Relaxed surfaces of CsSn2Cu4 (R-3m)

Miller indices refer to the conventional cell with roughly a = 4.2 Å, c = 31.1 Å. A slab's termination, or an adsorbate's site, needn't be the most stable one. Unless it was free, the lattice is the bulk crystal's, which may come from another functional.

A (0001) slab (4 Cs, 16 Cu and 8 Sn atoms), relaxed in r2SCAN+rVV10:
28
Lattice="4.1325 0 0 0 7.1577 0 0 0 37.2068" pbc="T T F"
Cs 0 7.109 8.645
Sn 0 2.711 11.118
Sn 2.066 5.821 11.341
Cu 2.066 1.243 11.782
Cu 0 4.853 12.675
Cu 0 0.165 12.824
Cu 2.066 3.503 12.912
Cu 0 2.5 13.909
Cu 2.066 5.838 14.043
Cu 2.066 1.151 14.169
Cu 0 4.775 15.063
Sn 0 0.171 15.529
Sn 2.066 3.343 15.66
Cs 2.066 5.964 18.387
Cs 0 2.386 18.819
Sn 0 5.008 21.546
Sn 2.066 1.022 21.678
Cu 2.066 3.576 22.144
Cu 0 0.042 23.038
Cu 0 2.513 23.164
Cu 2.066 5.851 23.298
Cu 0 4.848 24.295
Cu 2.066 1.028 24.383
Cu 2.066 3.498 24.532
Cu 0 7.107 25.425
Sn 0 2.53 25.866
Sn 2.066 5.64 26.089
Cs 2.066 1.241 28.562

A (0001) slab (6 Cs, 24 Cu and 12 Sn atoms), relaxed in r2SCAN+rVV10:
42
Lattice="4.1325 0 0 0 7.1577 0 0 0 47.6202" pbc="T T F"
Cs 0 7.114 8.634
Sn 0 2.684 11.122
Sn 2.066 5.811 11.319
Cu 2.066 1.223 11.818
Cu 0 4.847 12.646
Cu 0 0.151 12.854
Cu 2.066 3.502 12.904
Cu 0 2.502 13.916
Cu 2.066 5.861 14.016
Cu 2.066 1.164 14.21
Cu 0 4.798 15.033
Sn 0 0.168 15.554
Sn 2.066 3.392 15.644
Cs 2.066 5.969 18.487
Cs 0 2.398 18.706
Sn 2.066 1.171 21.593
Sn 0 4.794 21.583
Cu 0 0.006 22.628
Cu 2.066 3.573 22.618
Cu 0 2.391 23.333
Cu 2.066 5.961 23.332
Cu 2.066 1.196 24.288
Cu 0 4.767 24.287
Cu 2.066 3.584 25.003
Cu 0 7.152 24.993
Sn 0 2.363 26.037
Sn 2.066 5.987 26.028
Cs 0 4.76 28.914
Cs 2.066 1.189 29.133
Sn 2.066 3.766 31.976
Sn 0 6.99 32.066
Cu 0 2.359 32.588
Cu 2.066 5.993 33.411
Cu 2.066 1.297 33.604
Cu 0 4.656 33.704
Cu 2.066 3.655 34.716
Cu 0 7.007 34.766
Cu 0 2.311 34.975
Cu 2.066 5.935 35.802
Sn 2.066 1.346 36.301
Sn 0 4.474 36.498
Cs 0 0.044 38.986

A (11-26) slab (6 Cs, 24 Cu and 12 Sn atoms), relaxed in r2SCAN+rVV10 with the first 16 atoms held:
42
Lattice="7.1577 0 0 2.3859 11.2034 0 0 0 27.6227" pbc="T T F"
Sn 3.579 3.095 11.751
Sn 4.772 9.404 12.031
Cu 7.158 10.368 12.414
Cu 2.386 11.032 12.677
Cs 5.965 5.868 12.851
Cu 2.386 0.705 13.025
Cu 4.772 1.369 13.289
Sn 7.158 2.333 13.671
Sn 8.351 8.642 13.952
Cu 3.579 9.605 14.334
Cu 5.965 10.27 14.598
Cs 2.386 5.106 14.772
Cu 8.351 11.146 14.946
Cu 1.193 0.607 15.209
Sn 3.579 1.571 15.592
Sn 4.772 7.879 15.872
Sn 1.897 0.7 8.025
Cs 5.37 8.353 8.133
Cu 4.398 0.888 8.703
Cu 6.776 1.191 8.962
Sn 7.592 3.635 9.238
Cu 2.772 2.671 9.375
Cu 5.151 3.022 9.592
Sn 8.123 10.112 9.942
Cu 3.428 10.955 10.413
Cs 2.344 6.658 10.668
Cu 3.397 0.517 10.818
Cu 5.873 1.333 11.192
Cu 1.145 2.009 11.279
Cu 7.206 8.966 16.343
Cu 2.478 9.641 16.43
Cu 4.954 10.458 16.805
Cs 6.007 4.317 16.954
Cu 4.923 0.019 17.21
Sn 0.227 0.862 17.681
Cu 3.199 7.952 18.03
Cu 5.578 8.304 18.247
Sn 7.916 7.339 18.385
Cu 8.733 9.783 18.661
Cu 3.953 10.087 18.92
Cs 2.981 2.621 19.49
Sn 6.453 10.274 19.598

A (01-15) slab (6 Cs, 24 Cu and 12 Sn atoms), relaxed in r2SCAN+rVV10:
42
Lattice="4.1325 0 0 2.0662 12.0007 0 0 0 33.8338" pbc="T T F"
Cu 2.066 2.032 8.298
Cu 4.132 0.728 8.577
Cs 4.132 7.148 8.585
Sn 4.132 10.976 8.596
Sn 4.132 3.1 9.514
Cu 2.066 0.906 10.41
Cu 2.066 11.189 10.368
Sn 2.066 8.781 11.442
Cu 4.132 1.379 11.588
Cu 4.132 10.672 11.582
Cs 2.066 4.913 12.175
Cu 2.066 11.152 12.939
Cu 4.132 8.62 12.988
Sn 2.066 1.034 13.177
Cu 4.132 10.652 14.222
Cu 2.066 8.93 14.47
Sn 4.132 6.843 14.8
Cs 4.132 3.233 15.537
Sn 2.066 11.297 15.772
Cu 4.132 9.179 16.131
Cu 2.066 7.178 16.338
Cu 2.066 9.257 17.496
Cu 4.132 7.257 17.703
Sn 2.066 5.138 18.061
Cs 2.066 1.201 18.297
Sn 4.132 9.593 19.034
Cu 2.066 7.505 19.364
Cu 4.132 5.783 19.612
Sn 4.132 3.4 20.657
Cu 4.132 7.815 20.845
Cu 2.066 5.283 20.895
Cs 2.066 11.522 21.658
Cu 2.066 3.056 22.246
Cu 4.132 5.763 22.252
Sn 2.066 7.655 22.392
Cu 4.132 3.529 23.424
Cu 2.066 5.247 23.466
Sn 2.066 1.335 24.32
Sn 4.132 5.459 25.238
Cs 4.132 9.287 25.249
Cu 2.066 3.706 25.257
Cu 4.132 2.403 25.536

A (10-11) slab (4 Cs, 16 Cu and 8 Sn atoms), relaxed in r2SCAN+rVV10:
28
Lattice="4.1325 0 0 -2.0662 10.4815 0 0 0 30.3324" pbc="T T F"
Cu 2.066 5.086 8.359
Sn 0 6.768 8.738
Cs 2.066 10.073 9.226
Cu 0 4.314 9.448
Sn 2.066 3.003 10.524
Cu 2.066 5.676 10.634
Cu 0 6.646 11.417
Cu 0 4.213 11.835
Sn 2.066 7.764 12.454
Cu 2.066 4.972 12.986
Cs 2.066 0.427 13.278
Cu 0 6.159 13.878
Sn 0 3.486 14.343
Cu 2.066 7.021 14.914
Cu 2.066 4.682 15.418
Sn 0 8.218 15.989
Cu 0 5.545 16.454
Cs 0 0.795 17.054
Cu 2.066 6.732 17.347
Sn 2.066 3.94 17.878
Cu 0 7.491 18.497
Cu 0 5.058 18.915
Cu 2.066 6.027 19.699
Sn 2.066 8.701 19.808
Cu 0 7.389 20.884
Cs 2.066 1.63 21.106
Sn 0 4.936 21.595
Cu 2.066 6.617 21.973

A (11-23) slab (12 Cs, 48 Cu and 24 Sn atoms), relaxed in r2SCAN+rVV10 with the first 30 atoms held:
84
Lattice="10.6832 0 0 1.5985 14.2259 0 0 0 28.5404" pbc="T T F"
Cs 9.884 0.09 12.243
Cs 10.683 7.203 12.243
Sn 2.642 4.505 12.824
Sn 3.441 11.618 12.824
Cu 3.386 2.02 13.026
Cu 4.185 9.133 13.026
Cu 4.616 6.684 13.165
Cu 5.415 13.797 13.165
Cu 5.268 4.21 13.349
Cu 6.068 11.323 13.349
Cu 5.699 1.761 13.488
Cu 6.498 8.874 13.488
Sn 7.242 6.389 13.69
Sn 8.041 13.502 13.69
Cs 9.884 3.691 14.27
Cs 10.683 10.804 14.27
Sn 1.843 0.993 14.851
Sn 2.642 8.106 14.851
Cu 3.386 5.622 15.053
Cu 4.185 12.735 15.053
Cu 3.816 3.173 15.192
Cu 4.616 10.285 15.192
Cu 4.469 0.698 15.375
Cu 5.268 7.811 15.375
Cu 5.699 5.362 15.514
Cu 6.498 12.475 15.514
Sn 6.443 2.877 15.716
Sn 7.242 9.99 15.716
Cs 9.085 0.18 16.297
Cs 9.884 7.293 16.297
Cs 10.437 0.21 7.881
Sn 4.423 12.11 8.526
Cs 10.689 9.563 8.568
Sn 4.621 4.689 8.654
Cu 4.79 9.613 8.982
Cu 4.729 2.069 9.176
Cu 5.068 7.166 9.172
Sn 7.521 6.164 9.269
Cu 6.355 13.785 9.287
Cs 0.855 4.306 9.392
Cu 6.721 11.237 9.397
Sn 8.787 12.843 9.392
Cu 6.773 3.601 9.476
Cu 6.965 8.746 9.514
Cu 6.876 1.141 9.702
Sn 2.679 1.018 10.543
Sn 3.242 8.34 10.692
Cu 4.027 5.78 10.99
Cu 4.913 12.696 11.017
Cu 4.609 3.29 11.218
Cu 5.409 10.212 11.233
Cu 5.196 0.727 11.404
Cu 6.376 5.236 11.439
Cu 5.962 7.686 11.43
Sn 8.09 9.973 11.54
Cu 7.25 12.483 11.49
Sn 7.35 2.761 11.801
Sn 2.534 11.734 16.74
Sn 1.794 4.522 17
Cu 2.634 2.012 17.05
Cu 3.922 6.809 17.11
Cu 3.508 9.259 17.101
Cu 4.688 13.768 17.137
Cu 4.475 4.284 17.308
Cu 5.275 11.205 17.323
Cu 4.971 1.8 17.523
Cu 5.857 8.715 17.55
Sn 6.642 6.155 17.849
Sn 7.205 13.478 17.998
Cu 3.008 13.354 18.839
Cu 2.919 5.749 19.027
Sn 1.097 1.652 19.148
Cu 3.163 3.258 19.144
Cs 9.029 10.189 19.148
Cu 3.111 10.894 19.065
Cu 3.529 0.71 19.253
Sn 2.363 8.331 19.272
Cu 4.816 7.33 19.369
Cu 5.155 12.426 19.364
Cu 5.094 4.883 19.559
Sn 5.263 9.807 19.887
Sn 5.461 2.386 20.015
Cs 9.878 4.932 19.972
Cs 8.532 0.06 20.659

A (11-20) slab (5 Cs, 20 Cu and 10 Sn atoms), relaxed in r2SCAN+rVV10 with the first 7 atoms held:
35
Lattice="7.1577 0 0 2.3859 10.4134 0 0 0 24.645" pbc="T T F"
Cs 0 0 12.322
Sn 2.386 2.984 12.322
Cu 4.772 4.021 12.322
Cu 7.158 4.735 12.322
Cu 2.386 5.678 12.322
Cu 4.772 6.393 12.322
Sn 7.158 7.43 12.322
Cs 0 0 7.315
Sn 2.205 3.241 7.965
Sn 7.339 7.173 7.965
Cu 4.618 4.05 8.275
Cu 7.08 4.65 8.322
Cu 2.464 5.763 8.322
Cu 4.926 6.364 8.275
Cs 3.579 0 9.889
Sn 5.955 2.914 10.193
Sn 3.589 7.499 10.193
Cu 1.195 3.997 10.285
Cu 3.559 4.758 10.342
Cu 5.985 5.656 10.342
Cu 8.349 6.417 10.285
Cu 3.559 4.758 14.303
Cu 5.985 5.656 14.303
Cu 1.195 3.997 14.36
Cu 8.349 6.417 14.36
Sn 5.955 2.914 14.452
Sn 3.589 7.499 14.452
Cs 3.579 0 14.756
Cu 7.08 4.65 16.323
Cu 2.464 5.763 16.323
Cu 4.618 4.05 16.37
Cu 4.926 6.364 16.37
Sn 2.205 3.241 16.68
Sn 7.339 7.173 16.68
Cs 0 0 17.33

A (21-34) slab (16 Cs, 64 Cu and 32 Sn atoms), relaxed in r2SCAN+rVV10 with the first 42 atoms held:
112
Lattice="10.9336 0 0 -3.1239 21.1369 0 0 0 27.0427" pbc="T T F"
Cu 2.343 5.672 11.583
Cu 0.781 16.24 11.583
Cu 0 4.666 11.866
Cu -1.562 15.234 11.866
Cu 8.591 3.885 12.189
Cu 7.029 14.453 12.189
Sn 0 7.321 12.326
Sn -1.562 17.889 12.326
Cs 2.343 10.338 12.391
Cs 0.781 20.906 12.391
Sn 6.248 2.786 12.456
Sn 4.686 13.354 12.456
Cu 8.591 6.222 12.593
Cu 7.029 16.791 12.593
Cu 6.248 5.441 12.916
Cu 4.686 16.01 12.916
Cu 3.905 4.435 13.199
Cu 2.343 15.003 13.199
Cu 1.562 3.654 13.521
Cu 0 14.222 13.521
Sn 3.905 7.09 13.659
Cs 6.248 10.107 13.724
Sn 2.343 17.658 13.659
Cs 4.686 20.675 13.724
Sn 10.153 2.555 13.789
Sn 8.591 13.124 13.789
Cu 1.562 5.991 13.926
Cu 0 16.56 13.926
Cu 10.153 5.21 14.249
Cu 8.591 15.779 14.249
Cu 7.81 4.204 14.532
Cu 6.248 14.772 14.532
Cu 5.467 3.423 14.854
Cu 3.905 13.991 14.854
Sn 7.81 6.859 14.992
Sn 6.248 17.427 14.992
Sn 3.124 2.324 15.122
Cs -0.781 9.876 15.057
Sn 1.562 12.893 15.122
Cs -2.343 20.444 15.057
Cu 5.467 5.76 15.259
Cu 3.905 16.329 15.259
Cs 2.57 5.583 6.137
Cs 1.203 15.665 6.207
Sn 10.055 5.575 7.889
Sn -2.376 16.285 7.883
Sn 5.579 4.226 8.304
Sn 4.421 14.35 8.397
Cu 7.593 6.264 8.625
Cu 6.095 16.42 8.588
Cu 8.129 3.924 8.673
Cu 5.244 6.682 9.031
Cs 5.2 10.708 9.122
Cu 3.673 16.701 9.061
Cs 6.777 0.504 9.203
Cu 3.277 5.093 9.35
Cu 1.392 15.584 9.385
Cs -2.423 20.296 9.368
Cu 0.917 4.53 9.514
Cu -0.971 14.708 9.485
Sn 7.458 13.831 9.599
Sn 1.55 18.21 9.555
Sn 2.929 7.66 9.685
Cs -1.123 10.194 9.723
Cu 0.566 6.8 9.855
Cu -0.748 17.059 9.868
Sn 9.945 2.836 10.104
Cu 9.297 5.706 10.374
Cu 7.808 16.488 10.385
Cu 6.888 4.849 10.636
Cu 5.42 15.426 10.68
Cu 3.093 14.62 10.8
Sn 5.497 18.105 10.774
Cu 4.63 3.903 10.851
Sn 7.071 7.548 10.867
Sn 2.207 2.874 11.038
Sn 0.716 13.498 11.061
Cu 4.67 6.351 11.322
Cu 3.124 17.02 11.335
Cu 3.086 5.008 15.508
Cu 1.561 15.589 15.477
Cu 0.699 3.948 15.74
Cu -0.805 14.535 15.752
Cu 9.279 2.964 16.102
Cu 7.771 13.588 16.115
Sn 0.803 6.701 16.354
Sn -0.724 17.219 16.426
Cu 9.418 5.381 16.516
Cu 7.9 15.977 16.534
Sn 5.328 12.796 16.742
Cu 5.543 15.499 16.78
Sn 6.844 2.365 16.892
Cu 7.016 4.93 16.907
Cu 4.602 3.868 17.086
Cu 2.853 14.163 17.101
Cs 1.609 20.188 17.261
Cu 2.246 3.112 17.428
Cu 0.526 13.37 17.476
Cs 2.857 9.889 17.625
Cu 2.555 5.42 17.837
Sn 4.91 6.359 17.754
Cu 0.905 15.691 17.797
Sn 3.286 16.625 17.895
Sn -0.052 2.019 17.953
Cu 0.251 4.594 18.036
Sn -1.811 12.42 18.039
Cu -1.418 14.962 18.034
Cu 8.816 3.777 18.253
Cu 7.125 14.291 18.29
Cu 4.656 14.482 18.691
Cs 8.44 7.963 18.763
Cs 6.841 18.353 18.86

A (21-31) slab (8 Cs, 32 Cu and 16 Sn atoms), relaxed in r2SCAN+rVV10 with the first 22 atoms held:
56
Lattice="10.6832 0 0 -2.3978 10.6674 0 0 0 27.0887" pbc="T T F"
Cs -1.599 7.645 11.517
Cu 4.469 6.608 11.722
Sn 1.843 6.017 11.839
Cu 5.699 4.483 12.142
Cu 3.386 3.963 12.244
Sn 7.242 2.428 12.547
Cu 4.616 1.838 12.664
Cs 0 0.8 12.869
Cu 3.67 10.43 13.073
Sn 1.043 9.84 13.19
Cu 4.899 8.305 13.493
Cu 2.587 7.786 13.596
Sn 6.443 6.251 13.899
Cu 3.816 5.661 14.015
Cs -0.799 4.623 14.22
Cu 5.268 3.586 14.425
Sn 2.642 2.995 14.541
Cu 6.498 1.461 14.844
Cu 4.185 0.941 14.947
Sn 5.644 10.074 15.25
Cu 3.017 9.483 15.367
Cs -1.599 8.446 15.571
Cs 8.103 10.477 8.318
Cu 4.76 3.208 8.431
Cs 0.075 4.784 8.586
Cu 5.06 0.769 8.809
Sn 7.324 2.184 8.774
Sn 1.309 9.102 9.01
Cu 3.924 9.302 9.204
Cu 5.204 7.167 9.472
Sn 6.589 5.011 9.573
Cu 2.838 7.084 9.666
Cu 3.942 4.885 10.03
Sn 2.698 2.336 10.203
Cu 5.344 2.672 10.59
Cu 6.563 0.53 10.797
Cu 4.068 0.207 10.921
Sn 5.739 9.147 11.157
Cu 2.97 8.77 11.427
Cu 4.516 7.321 15.662
Sn 1.747 6.944 15.932
Cu 5.816 5.217 16.167
Cu 3.321 4.893 16.292
Cu 4.54 2.751 16.498
Sn 7.186 3.087 16.885
Cu 5.942 0.538 17.059
Cu 4.648 9.007 17.423
Sn 3.295 0.413 17.515
Cu 2.282 8.924 17.617
Cu 3.562 6.789 17.884
Sn 6.177 6.989 18.078
Sn 2.56 3.24 18.315
Cu 4.824 4.655 18.28
Cs 9.809 0.639 18.503
Cu 5.124 2.215 18.658
Cs -0.616 5.614 18.771

A (01-14) slab (10 Cs, 40 Cu and 20 Sn atoms), relaxed in r2SCAN+rVV10 with the first 26 atoms held:
70
Lattice="4.1325 0 0 0 34.364 0 0 0 27.0666" pbc="T T F"
Cu 2.066 4.665 11.64
Sn 0 24.628 11.602
Cu 2.066 16.769 11.938
Cu 0 2.661 12.034
Cu 0 14.765 12.332
Sn 2.066 29.167 12.37
Cs 0 20.921 12.528
Sn 2.066 12.676 12.686
Cu 0 27.078 12.724
Cu 0 4.818 13.022
Cu 2.066 25.074 13.118
Cu 2.066 2.814 13.416
Sn 0 17.215 13.454
Cs 2.066 8.97 13.613
Sn 0 0.725 13.771
Cu 2.066 15.126 13.809
Cu 2.066 27.23 14.107
Cu 0 13.122 14.203
Sn 2.066 5.263 14.539
Cu 0 25.226 14.501
Cs 0 31.382 14.697
Cu 0 3.174 14.894
Sn 2.066 23.137 14.855
Cu 0 15.279 15.191
Cu 2.066 1.17 15.287
Cu 2.066 13.275 15.585
Cs 0 2.574 7.157
Sn 0 28.83 8.123
Sn 2.066 26.449 8.197
Cu 0 17.589 8.646
Cu 0 6.026 8.741
Cs 2.066 22.786 8.914
Cu 2.066 4.605 9.045
Cu 2.066 16.265 9.232
Sn 0 14.462 9.285
Cu 2.066 28.584 9.719
Cu 2.066 6.782 9.849
Cs 0 10.653 9.92
Sn 2.066 18.719 9.949
Cu 0 26.616 9.883
Cu 0 4.239 10.295
Sn 2.066 2.265 10.394
Cu 0 16.676 10.769
Cu 2.066 14.563 10.938
Cu 0 28.81 10.915
Cs 2.066 32.841 10.982
Cu 2.066 26.634 11.25
Sn 0 6.827 11.368
Sn 0 27.668 15.7
Sn 0 11.095 15.847
Cu 2.066 25.675 15.981
Cu 2.066 3.379 16.297
Cu 0 23.461 16.308
Cu 0 1.237 16.45
Cs 2.066 19.614 16.594
Sn 2.066 15.733 16.81
Cu 0 13.736 16.941
Cs 0 7.229 17.311
Cu 2.066 11.292 17.328
Sn 2.066 33.586 17.27
Cu 0 25.644 17.352
Cu 2.066 23.719 17.508
Cu 2.066 1.67 18.004
Sn 0 3.437 17.962
Cu 2.066 13.467 18.193
Cu 0 11.952 18.443
Cs 2.066 29.542 18.383
Cu 0 0.362 18.587
Sn 2.066 25.851 19.03
Sn 0 23.447 19.101

A (12-32) slab (8 Cs, 32 Cu and 16 Sn atoms), relaxed in r2SCAN+rVV10 with the first 22 atoms held:
56
Lattice="10.9336 0 0 -4.6858 10.4524 0 0 0 27.2267" pbc="T T F"
Cs 5.467 10.102 11.592
Cu 7.81 6.058 11.694
Cu -0.781 4.367 12
Sn -0.781 7.052 12.233
Sn 1.562 2.584 12.299
Cu 1.562 5.268 12.531
Cu 3.905 3.578 12.837
Cs 1.562 9.986 12.94
Cu 3.905 5.941 13.042
Cu 6.248 4.251 13.348
Sn 8.591 2.467 13.646
Sn 6.248 6.935 13.581
Cu 8.591 5.151 13.879
Cu 0 3.461 14.185
Cs -2.343 9.869 14.287
Cu 0 5.824 14.39
Cu 2.343 4.134 14.696
Sn 2.343 6.818 14.928
Sn 4.686 2.35 14.994
Cu 4.686 5.035 15.226
Cu 7.029 3.344 15.532
Cs 4.686 9.752 15.635
Sn 0.188 5.211 7.928
Cs 1.994 1.471 8.311
Cs 0.652 9.177 8.675
Cu 2.656 5.56 8.778
Cu 4.742 4.232 9.036
Cu 5.059 6.546 9.178
Sn 9.305 3.086 9.376
Sn 7.465 7.419 9.424
Cu 7.099 4.814 9.472
Cu -1.51 5.701 9.887
Cu 0.761 3.875 10.188
Cu 0.846 6.224 10.379
Cu 3.096 4.412 10.787
Sn 5.448 2.595 10.863
Sn 3.186 7.193 10.878
Cu 5.463 5.346 11.269
Cu 7.81 3.642 11.48
Cu 7.028 5.76 15.747
Cu -1.558 4.056 15.957
Sn 0.719 2.21 16.348
Cu 0.809 4.99 16.44
Sn -1.543 6.807 16.363
Cu 3.059 3.178 16.847
Cu 3.144 5.527 17.038
Cu 5.415 3.701 17.339
Sn 7.374 1.983 17.803
Cu 7.739 4.588 17.755
Sn 5.534 6.316 17.851
Cu -1.154 2.856 18.049
Cu -0.837 5.17 18.191
Cu 1.248 3.842 18.449
Cs 3.252 0.225 18.552
Cs 1.911 7.931 18.916
Sn 3.717 4.191 19.298
